Relaxed structures from a DFT study of an adlayer of NiCp on Al/Ni-terminated NiAl(110)

They can include metastable forms and reference structures, such as a clean host or a free molecule. Learned potentials proposed many of the starting structures, and made any amorphous part.

A slab (Al56C35H35Ni63), relaxed in rev-vdW-DF2 with the first 56 atoms held:
189
Lattice="14.112 0 0 -4.704 11.6418 0 0 0 25" pbc="T T F"
Ni 0 0 6
Ni 7.056 0 6
Al 4.704 0.832 6
Al 11.76 0.832 6
Ni 2.352 1.663 6
Ni 9.408 1.663 6
Al 0 2.495 6
Al 7.056 2.495 6
Ni 4.704 3.326 6
Ni 11.76 3.326 6
Al 2.352 4.158 6
Al 9.408 4.158 6
Ni 0 4.989 6
Ni 7.056 4.989 6
Al -2.352 5.821 6
Al 4.704 5.821 6
Ni 2.352 6.652 6
Ni 9.408 6.652 6
Al 0 7.484 6
Al 7.056 7.484 6
Ni -2.352 8.316 6
Ni 4.704 8.316 6
Al 2.352 9.147 6
Al 9.408 9.147 6
Ni 0 9.979 6
Ni 7.056 9.979 6
Al -2.352 10.81 6
Al 4.704 10.81 6
Ni 3.528 0 8.037
Ni 10.584 0 8.037
Al 1.176 0.832 8.037
Al 8.232 0.832 8.037
Ni 5.88 1.663 8.037
Ni 12.936 1.663 8.037
Al 3.528 2.495 8.037
Al 10.584 2.495 8.037
Ni 1.176 3.326 8.037
Ni 8.232 3.326 8.037
Al -1.176 4.158 8.037
Al 5.88 4.158 8.037
Ni 3.528 4.989 8.037
Ni 10.584 4.989 8.037
Al 1.176 5.821 8.037
Al 8.232 5.821 8.037
Ni -1.176 6.652 8.037
Ni 5.88 6.652 8.037
Al 3.528 7.484 8.037
Al 10.584 7.484 8.037
Ni 1.176 8.316 8.037
Ni 8.232 8.316 8.037
Al -1.176 9.147 8.037
Al 5.88 9.147 8.037
Ni -3.528 9.979 8.037
Ni 3.528 9.979 8.037
Al 1.176 10.81 8.037
Al 8.232 10.81 8.037
Al 11.755 0.824 10.011
Al 7.061 2.497 10.002
Al 2.342 4.146 10.005
Al -2.349 5.819 10.005
Al 7.068 7.49 10.021
Al 2.351 9.143 10.006
Al -2.344 10.812 10.007
Ni 0.007 0 10.081
Al 4.704 0.835 10.079
Ni 2.344 1.655 10.085
Ni 9.414 1.668 10.088
Al -0.008 2.49 10.077
Ni 4.712 3.33 10.076
Ni 11.752 3.318 10.082
Al 9.406 4.162 10.078
Ni 0.001 4.988 10.079
Ni 7.048 4.989 10.079
Al 4.702 5.825 10.079
Ni 2.342 6.641 10.076
Ni 9.42 6.66 10.08
Al -0.003 7.485 10.071
Ni -2.353 8.312 10.077
Ni 4.716 8.325 10.081
Al 9.407 9.15 10.079
Ni 0.006 9.983 10.089
Ni 7.052 9.974 10.097
Al 4.705 10.815 10.079
Ni 2.347 11.638 10.075
Ni 3.4 4.927 11.947
Ni 10.654 0.08 11.985
Ni 12.818 1.607 11.969
Ni 5.973 1.757 11.958
Ni 8.124 3.286 11.97
Ni 1.23 3.395 11.975
Ni 10.671 5.073 11.964
Ni -1.278 6.614 11.964
Ni 5.962 6.749 11.968
Ni 8.149 8.286 12
Ni 1.239 8.395 11.961
Ni 3.419 9.944 11.954
Ni -3.439 10.069 11.958
Ni -1.273 11.601 11.976
Al 8.257 0.79 12.24
Al 3.555 2.456 12.218
Al -1.153 4.117 12.227
Al 8.256 5.79 12.205
Al 3.551 7.447 12.19
Al -1.149 9.103 12.243
Al 8.269 10.768 12.239
Al 1.104 0.925 12.294
Al 10.508 2.6 12.301
Al 5.807 4.261 12.291
Al 1.1 5.91 12.277
Al 10.534 7.584 12.277
Al 5.811 9.241 12.323
Al 1.115 10.916 12.299
Ni 4.691 0.948 13.841
Ni 9.345 4.279 13.839
Ni 4.603 5.879 13.806
Ni -0.109 2.538 13.86
Ni -0.042 7.537 13.857
Ni 9.454 9.256 13.872
Ni 4.621 10.847 13.862
H 3.08 8.26 14.408
H 2.707 2.898 14.569
H -1.171 5.048 14.627
H 7.255 6.078 14.617
H -1.49 9.885 14.55
H 8.33 1.754 14.677
H 7.381 10.961 14.652
H 9.799 6.883 14.79
C 3.59 7.381 14.8
H 0.498 0.198 14.908
C 3.475 2.224 14.945
H 11.389 2.878 14.941
H 1.958 5.882 14.851
C -0.953 9.023 14.943
C 8.657 0.784 15.043
H 5.304 3.501 14.964
C -0.852 4.083 15.013
C 8.086 5.489 14.998
C 8.22 10.391 15.042
C 9.437 5.925 15.132
C 2.977 6.129 15.114
H 1.154 9.777 15.119
H 2.069 11.259 15.074
C 4.841 2.554 15.214
C 12.433 2.937 15.223
H -2.557 7.483 15.245
H 5.63 8.154 15.222
C 9.558 10.866 15.222
H 2.344 0.325 15.339
C 4.928 7.335 15.306
C 0.433 8.997 15.31
C 3.124 11.292 15.3
C 9.984 0.436 15.449
C 3.27 0.88 15.396
H 10.856 1.073 15.387
C -1.524 7.777 15.368
C 0.451 3.759 15.511
C 8.019 4.155 15.513
H 7.133 3.535 15.574
H 1.309 4.415 15.556
H 7.32 8.399 15.618
C 8.172 9.063 15.581
C 10.184 4.9 15.761
C 5.447 1.458 15.869
C 13.203 1.942 15.864
C 3.899 5.352 15.852
C -3.816 9.877 15.915
C 3.913 10.281 15.895
C 4.482 0.418 15.977
C 0.409 2.442 16.035
C 9.311 3.801 15.992
H 11.229 4.956 16.041
C 5.112 6.088 15.962
C -0.515 7.034 16.031
C 0.682 7.791 16.006
C 5.247 10.758 15.981
C 9.442 8.775 16.144
H 12.849 0.973 16.197
H 6.46 1.429 16.253
H 3.706 4.378 16.287
H 3.557 9.326 16.264
H -2.791 9.957 16.258
H 6.081 10.232 16.432
H 1.23 1.929 16.528
H 9.572 2.869 16.486
H 6.003 5.766 16.493
H -0.64 6.073 16.521
H 1.618 7.509 16.473
H -0.077 11.102 16.466
H 9.702 7.874 16.691

A slab (Al56C35H35Ni63), relaxed in rev-vdW-DF2 with the first 56 atoms held:
189
Lattice="14.112 0 0 -4.704 11.6418 0 0 0 25" pbc="T T F"
Ni 0 0 6
Ni 7.056 0 6
Al 4.704 0.832 6
Al 11.76 0.832 6
Ni 2.352 1.663 6
Ni 9.408 1.663 6
Al 0 2.495 6
Al 7.056 2.495 6
Ni 4.704 3.326 6
Ni 11.76 3.326 6
Al 2.352 4.158 6
Al 9.408 4.158 6
Ni 0 4.989 6
Ni 7.056 4.989 6
Al -2.352 5.821 6
Al 4.704 5.821 6
Ni 2.352 6.652 6
Ni 9.408 6.652 6
Al 0 7.484 6
Al 7.056 7.484 6
Ni -2.352 8.316 6
Ni 4.704 8.316 6
Al 2.352 9.147 6
Al 9.408 9.147 6
Ni 0 9.979 6
Ni 7.056 9.979 6
Al -2.352 10.81 6
Al 4.704 10.81 6
Ni 3.528 0 8.037
Ni 10.584 0 8.037
Al 1.176 0.832 8.037
Al 8.232 0.832 8.037
Ni 5.88 1.663 8.037
Ni 12.936 1.663 8.037
Al 3.528 2.495 8.037
Al 10.584 2.495 8.037
Ni 1.176 3.326 8.037
Ni 8.232 3.326 8.037
Al -1.176 4.158 8.037
Al 5.88 4.158 8.037
Ni 3.528 4.989 8.037
Ni 10.584 4.989 8.037
Al 1.176 5.821 8.037
Al 8.232 5.821 8.037
Ni -1.176 6.652 8.037
Ni 5.88 6.652 8.037
Al 3.528 7.484 8.037
Al 10.584 7.484 8.037
Ni 1.176 8.316 8.037
Ni 8.232 8.316 8.037
Al -1.176 9.147 8.037
Al 5.88 9.147 8.037
Ni -3.528 9.979 8.037
Ni 3.528 9.979 8.037
Al 1.176 10.81 8.037
Al 8.232 10.81 8.037
Al 11.754 0.812 10.005
Al 7.064 2.486 10.005
Al 2.369 4.158 10.019
Al -2.349 5.81 10.007
Al 7.069 7.479 10.008
Al 2.353 9.134 10.011
Al -2.342 10.806 10.002
Al 4.71 0.826 10.077
Ni 2.353 1.654 10.078
Ni 9.414 1.65 10.08
Al 0.005 2.488 10.078
Ni 4.721 3.323 10.08
Ni 11.758 3.306 10.077
Al 9.412 4.148 10.072
Ni 0.018 4.988 10.081
Ni 7.064 4.977 10.077
Al 4.711 5.814 10.078
Ni 2.357 6.64 10.097
Ni 9.419 6.645 10.09
Al 0.008 7.479 10.078
Ni -2.349 8.304 10.075
Ni 4.717 8.304 10.082
Al 9.415 9.14 10.079
Ni 0.011 9.973 10.087
Ni 7.056 9.962 10.086
Al 4.703 10.796 10.077
Ni -4.691 11.634 10.076
Ni 2.352 11.625 10.082
Ni 12.821 1.582 11.948
Ni 10.651 0.051 11.976
Ni 5.979 1.729 11.964
Ni 8.142 3.269 11.966
Ni 1.273 3.407 11.965
Ni 3.458 4.943 11.998
Ni 10.659 5.051 11.962
Ni -1.272 6.601 11.955
Ni 5.981 6.724 11.96
Ni 8.147 8.256 11.978
Ni 1.259 8.379 11.984
Ni 3.423 9.905 11.969
Ni -3.422 10.055 11.958
Ni -1.27 11.584 11.97
Al 8.268 0.773 12.232
Al 3.564 2.446 12.209
Al -1.139 4.103 12.191
Al 8.271 5.758 12.249
Al 3.577 7.424 12.243
Al -1.138 9.089 12.242
Al 8.271 10.753 12.221
Al 1.117 0.917 12.287
Al 10.521 2.565 12.276
Al 5.843 4.239 12.276
Al 1.12 5.898 12.318
Al 10.536 7.571 12.297
Al 5.822 9.223 12.294
Al 1.113 10.897 12.299
Ni 4.659 0.929 13.838
Ni -0.077 2.529 13.802
Ni 9.413 9.239 13.841
Ni 9.384 4.183 13.86
Ni 4.765 5.902 13.873
Ni -0.064 7.499 13.861
Ni 4.614 10.827 13.861
H -1.619 4.896 14.403
H 8.253 1.689 14.639
H 2.602 2.767 14.614
H 7.971 6.543 14.566
H 7.417 11.162 14.591
H 2.71 7.625 14.657
H -1.056 10.044 14.685
H 5.161 3.52 14.796
C -1.098 4.023 14.793
H 0.604 0.153 14.949
H 11.4 2.504 14.855
H 5.247 8.476 14.914
H 2.002 11.156 14.945
C 8.575 0.723 15.02
C 3.42 2.159 14.993
C 8.496 5.673 14.956
C 3.544 7.045 15.044
C -0.729 9.072 15.048
C 8.197 10.5 14.962
C 4.779 2.568 15.135
C 12.416 2.765 15.115
H 10.615 6.397 15.132
H -2.614 7.905 15.071
H 0.937 4.818 15.2
C 4.887 7.505 15.226
C 9.563 10.845 15.21
C 3.046 11.216 15.225
C 0.243 3.992 15.293
H 6.874 4.153 15.254
C 9.883 5.627 15.319
C -1.559 7.938 15.299
C 7.911 4.432 15.376
H 7.094 8.588 15.377
C 8.014 9.154 15.418
H 1.468 9.361 15.4
C 9.879 0.4 15.518
C 3.325 0.826 15.505
C 0.597 8.723 15.455
H 2.427 0.223 15.559
H 10.734 1.057 15.567
H 2.621 5.063 15.621
C 3.481 5.718 15.582
C 5.502 1.529 15.768
C -0.764 2.003 15.855
C 5.614 6.506 15.918
C -0.77 6.924 15.891
C -3.921 9.757 15.856
C 3.819 10.219 15.861
C 4.607 0.446 15.991
C 0.443 2.751 15.954
C 8.911 3.673 16.034
C 10.117 4.414 16.01
C 0.564 7.402 15.982
C 9.24 8.707 15.98
C 5.136 10.721 16.033
H 6.544 1.566 16.058
C 4.747 5.414 16.145
H 3.467 9.248 16.19
H -2.902 9.742 16.226
H 13.166 1.03 16.297
H -1.126 5.967 16.256
H 6.639 6.575 16.262
H 1.397 6.875 16.434
H 1.339 2.441 16.483
H 8.774 2.713 16.521
H 11.049 4.119 16.477
H 9.404 7.751 16.468
H 5.957 10.207 16.524
H 0.145 11.151 16.485
H 4.995 4.51 16.692

A slab (Al56C35H35Ni63), relaxed in rev-vdW-DF2 with the first 56 atoms held:
189
Lattice="14.112 0 0 -4.704 11.6418 0 0 0 25" pbc="T T F"
Ni 0 0 6
Ni 7.056 0 6
Al 4.704 0.832 6
Al 11.76 0.832 6
Ni 2.352 1.663 6
Ni 9.408 1.663 6
Al 0 2.495 6
Al 7.056 2.495 6
Ni 4.704 3.326 6
Ni 11.76 3.326 6
Al 2.352 4.158 6
Al 9.408 4.158 6
Ni 0 4.989 6
Ni 7.056 4.989 6
Al -2.352 5.821 6
Al 4.704 5.821 6
Ni 2.352 6.652 6
Ni 9.408 6.652 6
Al 0 7.484 6
Al 7.056 7.484 6
Ni -2.352 8.316 6
Ni 4.704 8.316 6
Al 2.352 9.147 6
Al 9.408 9.147 6
Ni 0 9.979 6
Ni 7.056 9.979 6
Al -2.352 10.81 6
Al 4.704 10.81 6
Ni 3.528 0 8.037
Ni 10.584 0 8.037
Al 1.176 0.832 8.037
Al 8.232 0.832 8.037
Ni 5.88 1.663 8.037
Ni 12.936 1.663 8.037
Al 3.528 2.495 8.037
Al 10.584 2.495 8.037
Ni 1.176 3.326 8.037
Ni 8.232 3.326 8.037
Al -1.176 4.158 8.037
Al 5.88 4.158 8.037
Ni 3.528 4.989 8.037
Ni 10.584 4.989 8.037
Al 1.176 5.821 8.037
Al 8.232 5.821 8.037
Ni -1.176 6.652 8.037
Ni 5.88 6.652 8.037
Al 3.528 7.484 8.037
Al 10.584 7.484 8.037
Ni 1.176 8.316 8.037
Ni 8.232 8.316 8.037
Al -1.176 9.147 8.037
Al 5.88 9.147 8.037
Ni -3.528 9.979 8.037
Ni 3.528 9.979 8.037
Al 1.176 10.81 8.037
Al 8.232 10.81 8.037
Al 11.756 0.826 10.01
Al 7.061 2.498 10.002
Al 2.342 4.146 10.006
Al -2.348 5.82 10.006
Al 7.069 7.492 10.017
Al 2.349 9.143 10.006
Al -2.346 10.812 10.009
Ni 0.007 -0.001 10.082
Al 4.703 0.835 10.08
Ni 2.343 1.655 10.085
Ni 9.414 1.669 10.087
Al -0.008 2.491 10.077
Ni 4.712 3.329 10.076
Ni 11.752 3.318 10.082
Al 9.407 4.163 10.076
Ni 0.002 4.988 10.08
Ni 7.049 4.99 10.078
Al 4.702 5.824 10.078
Ni 2.342 6.641 10.077
Ni 9.421 6.66 10.08
Al -0.003 7.484 10.072
Ni -2.353 8.312 10.078
Ni 4.716 8.326 10.08
Al 9.408 9.15 10.078
Ni 0.004 9.982 10.09
Ni 7.052 9.975 10.096
Al 4.705 10.816 10.078
Ni 2.345 11.639 10.075
Ni 3.402 4.928 11.949
Ni 10.655 0.082 11.983
Ni 12.818 1.608 11.969
Ni 5.973 1.758 11.959
Ni 8.127 3.288 11.969
Ni 1.229 3.395 11.976
Ni 10.671 5.072 11.964
Ni -1.278 6.614 11.967
Ni 5.965 6.752 11.962
Ni 8.149 8.288 11.996
Ni 1.236 8.395 11.962
Ni 3.418 9.945 11.954
Ni -3.443 10.066 11.962
Ni -1.276 11.598 11.979
Al 8.257 0.793 12.236
Al 3.553 2.457 12.217
Al -1.152 4.118 12.229
Al 8.256 5.791 12.207
Al 3.552 7.447 12.188
Al -1.15 9.102 12.248
Al 8.267 10.769 12.241
Al 1.104 0.925 12.297
Al 10.509 2.599 12.302
Al 5.81 4.262 12.29
Al 1.101 5.909 12.281
Al 10.532 7.583 12.28
Al 5.81 9.245 12.317
Al 1.112 10.918 12.297
Ni 4.683 0.953 13.841
Ni 9.348 4.281 13.839
Ni 4.619 5.884 13.802
Ni -0.111 2.537 13.862
Ni -0.04 7.534 13.862
Ni 9.442 9.25 13.876
Ni 4.619 10.855 13.859
H 3.046 8.239 14.385
H 2.684 2.882 14.585
H -1.185 5.041 14.637
H 7.313 6.155 14.593
H -1.441 9.905 14.566
H 8.326 1.764 14.672
H 7.381 10.973 14.66
H 9.881 6.866 14.801
C 3.583 7.378 14.78
H 0.51 0.186 14.905
H 11.382 2.865 14.938
H 5.276 3.514 14.941
H 1.992 5.836 14.872
C 8.649 0.792 15.037
C 3.463 2.22 14.958
C -0.862 4.076 15.019
C 8.118 5.533 14.977
C -0.922 9.032 14.957
C 8.216 10.396 15.048
H 2.057 11.273 15.042
C 9.481 5.92 15.136
C 3.005 6.116 15.123
H 1.199 9.745 15.143
C 4.829 2.564 15.206
C 12.426 2.925 15.221
H 5.608 8.207 15.162
C 9.56 10.857 15.222
C 4.928 7.373 15.271
H -2.554 7.523 15.251
C 0.463 8.977 15.324
C 3.11 11.301 15.281
H 2.358 0.31 15.374
C 3.279 0.875 15.416
H 10.843 1.078 15.413
C -1.515 7.795 15.374
C 9.97 0.441 15.458
H 7.088 3.611 15.529
C 0.44 3.754 15.522
C 7.995 4.201 15.489
H 1.295 4.413 15.575
H 7.296 8.417 15.64
C 8.157 9.071 15.591
C 10.178 4.872 15.782
C 5.456 1.478 15.855
C 13.197 1.93 15.861
C 3.953 5.377 15.868
C 5.149 6.145 15.949
C -3.821 9.86 15.91
C 3.891 10.285 15.88
C 4.505 0.428 15.979
C 0.401 2.434 16.038
C 9.264 3.803 15.994
C -0.522 7.027 16.033
C 0.689 7.761 16.011
C 5.225 10.761 15.985
H 11.217 4.894 16.087
C 9.425 8.768 16.147
H 12.845 0.959 16.189
H 6.475 1.463 16.225
H 3.53 9.329 16.239
H -2.793 9.93 16.247
H 3.787 4.408 16.325
H 6.054 10.234 16.445
H 1.221 1.921 16.531
H 9.485 2.864 16.492
H 6.054 5.854 16.474
H -0.667 6.068 16.518
H 1.62 7.458 16.478
H -0.036 11.114 16.466
H 9.677 7.866 16.695
